Relaxed surfaces of Tl2OsO5 (P63/m)

Miller indices refer to the conventional cell with roughly a = 10.8 Å, c = 8.3 Å. A slab's termination, or an adsorbate's site, needn't be the most stable one. Unless it was free, the lattice is the bulk crystal's, which may come from another functional.

A (11-22) slab (120 O, 24 Os and 48 Tl atoms), relaxed in r2SCAN with the first 102 atoms held:
192
Lattice="13.5369 0 0 0 18.395 0 0 0 30.3839" pbc="T T F"
O 12.666 1.758 11.559
O 1.436 10.464 11.659
O 12.427 10.493 11.748
O 2.73 17.128 12.14
O 5.276 17.099 12.05
O 5.037 7.439 12.239
O 2.489 7.221 12.33
O 9.177 11.174 12.394
O 4.636 1.108 12.557
O 8.936 1.267 12.584
O 4.553 4.963 12.622
O 4.488 10.552 12.674
Os 4.436 12.369 12.714
Tl 11.157 3.452 12.752
O 4.36 14.233 12.774
O 13.493 15.152 12.829
Tl 10.955 8.663 12.912
O 10.938 12.938 12.925
O 10.826 17.991 13.014
Os 3.972 17.947 13.081
Os 3.828 6.474 13.195
O 10.49 6.071 13.279
Tl 13.347 12.263 13.306
O 6.082 12.441 13.337
Tl 6.579 15.329 13.306
Tl 10.43 15.478 13.326
Tl 0 0 13.546
Tl 6.768 9.198 13.546
Tl 3.107 2.917 13.765
Tl 6.958 3.066 13.785
O 7.455 5.954 13.754
Tl 0.189 6.132 13.785
O 3.047 12.324 13.812
Os 9.709 11.921 13.896
Os 9.565 0.448 14.01
O 2.711 0.404 14.078
O 2.599 5.457 14.166
Tl 2.582 9.732 14.179
O 0.044 3.243 14.262
O 9.177 4.162 14.317
Tl 2.38 14.943 14.339
Os 9.101 6.026 14.377
O 9.049 7.843 14.418
O 8.984 13.432 14.469
O 4.601 17.128 14.507
O 8.901 17.287 14.535
O 4.36 7.221 14.698
O 11.048 11.174 14.761
O 8.5 10.956 14.852
O 8.261 1.296 15.041
O 10.807 1.267 14.952
O 1.11 7.902 15.343
O 12.101 7.931 15.432
O 0.871 16.637 15.532
O 11.86 16.419 15.623
O 5.011 1.976 15.686
O 0.47 10.305 15.849
O 4.77 10.464 15.877
O 0.387 14.16 15.915
O 0.322 1.354 15.966
Os 0.27 3.172 16.007
Tl 6.991 12.649 16.045
O 0.194 5.036 16.067
O 9.327 5.954 16.122
O 6.772 3.74 16.218
Tl 6.788 17.86 16.205
O 6.66 8.793 16.306
Os 13.343 8.75 16.374
Os 13.198 15.671 16.488
Tl 9.181 3.066 16.599
O 1.915 3.243 16.63
Tl 2.413 6.132 16.599
Tl 6.264 6.28 16.619
O 6.323 15.268 16.572
Tl 2.602 0 16.838
Tl 9.371 9.198 16.838
O 3.289 15.152 17.047
O 12.418 3.127 17.105
Tl 12.478 12.115 17.057
Tl 2.792 12.263 17.078
Tl 9.56 15.329 17.078
Os 5.543 2.724 17.189
Os 5.399 9.645 17.303
O 12.082 9.602 17.37
Tl 11.953 0.535 17.472
O 11.97 14.655 17.459
Tl 11.751 5.746 17.632
O 9.415 12.441 17.555
O 5.011 13.359 17.61
Os 4.934 15.223 17.67
O 4.883 17.041 17.71
O 4.818 4.235 17.762
O 0.435 7.931 17.8
O 4.735 8.09 17.827
O 0.194 16.419 17.99
O 4.334 1.758 18.145
O 6.882 1.976 18.054
O 6.641 10.464 18.244
O 4.094 10.493 18.334
O 10.481 17.099 18.636
O 7.934 17.128 18.725
O 10.242 7.439 18.825
Tl 7.935 6.154 7.411
O 8.329 3.334 7.692
Tl 10.739 14.812 8.047
O 9.245 7.814 8.712
O 6.72 7.898 8.942
O 9.295 16.543 8.979
O 6.681 16.445 9.068
O 8.697 10.258 9.231
O 0.627 2.452 9.273
O 13.105 10.467 9.302
O 8.69 14.144 9.321
O 8.636 1.374 9.366
Os 8.568 3.157 9.397
O 8.466 5.086 9.519
O 1.477 8.777 9.742
Os 8.054 8.725 9.77
Os 7.99 15.69 9.908
Tl 1.602 17.994 9.923
O 10.174 3.302 10.082
O 1.219 15.298 10.096
Tl 1.059 6.209 10.247
Tl 10.549 6.163 10.184
O 11.67 15.186 10.386
O 7.154 3.127 10.47
Tl 7.363 12.112 10.495
Tl 11.186 12.104 10.463
Tl 4.324 15.251 10.494
Tl 10.784 18.353 10.505
Tl 4.203 9.268 10.554
Os 0.228 9.65 10.677
O 6.817 9.608 10.805
Tl 6.688 0.552 10.887
O 6.83 14.645 10.91
Os 0.516 2.759 10.955
O 4.259 12.427 10.974
O 13.32 13.384 11.006
O 12.96 4.207 11.087
Tl 6.555 5.673 11.099
Os 13.318 15.195 11.078
O 13.21 17.044 11.095
O 8.728 7.943 11.21
O 13.058 8.093 11.205
O 1.831 3.878 11.424
O 8.477 16.529 11.388
O 1.564 1.445 11.65
O 7.807 7.752 18.734
O 7.54 5.319 18.959
O 0.894 11.063 18.996
O 9.85 1.104 19.179
O 0.643 1.254 19.174
Tl 2.816 3.525 19.284
O 9.948 4.991 19.297
O 9.698 10.548 19.289
Os 9.59 12.397 19.306
Os 8.855 6.438 19.429
O 9.588 14.209 19.378
O 5.112 15.166 19.41
Tl 2.683 8.645 19.497
O 2.541 12.948 19.474
O 2.553 17.984 19.579
Os 9.143 17.942 19.707
Tl 5.168 18.324 19.83
O 2.217 6.071 19.914
Tl 12.124 9.239 19.879
Tl 5.046 12.341 19.89
Tl 2.008 15.481 19.889
Tl 11.721 15.489 19.921
O 11.238 12.406 19.998
Tl 8.312 2.989 20.137
Tl 12.359 3.035 20.2
O 12.734 5.896 20.302
O 8.152 12.295 20.288
Tl 7.768 9.599 20.461
Os 1.381 11.902 20.475
O 7.894 0.42 20.642
Os 1.317 0.473 20.614
O 0.905 4.112 20.865
Os 0.803 6.041 20.987
O 0.735 7.823 21.018
O 8.744 6.745 21.111
O 0.681 13.449 21.062
O 9.803 17.126 21.082
O 0.674 17.334 21.153
O 2.69 11.148 21.316
O 2.65 1.299 21.442
O 0.076 11.049 21.405
O 0.125 1.383 21.672
Tl 12.169 12.781 22.337
O 1.042 5.864 22.692
Tl 1.435 3.043 22.973
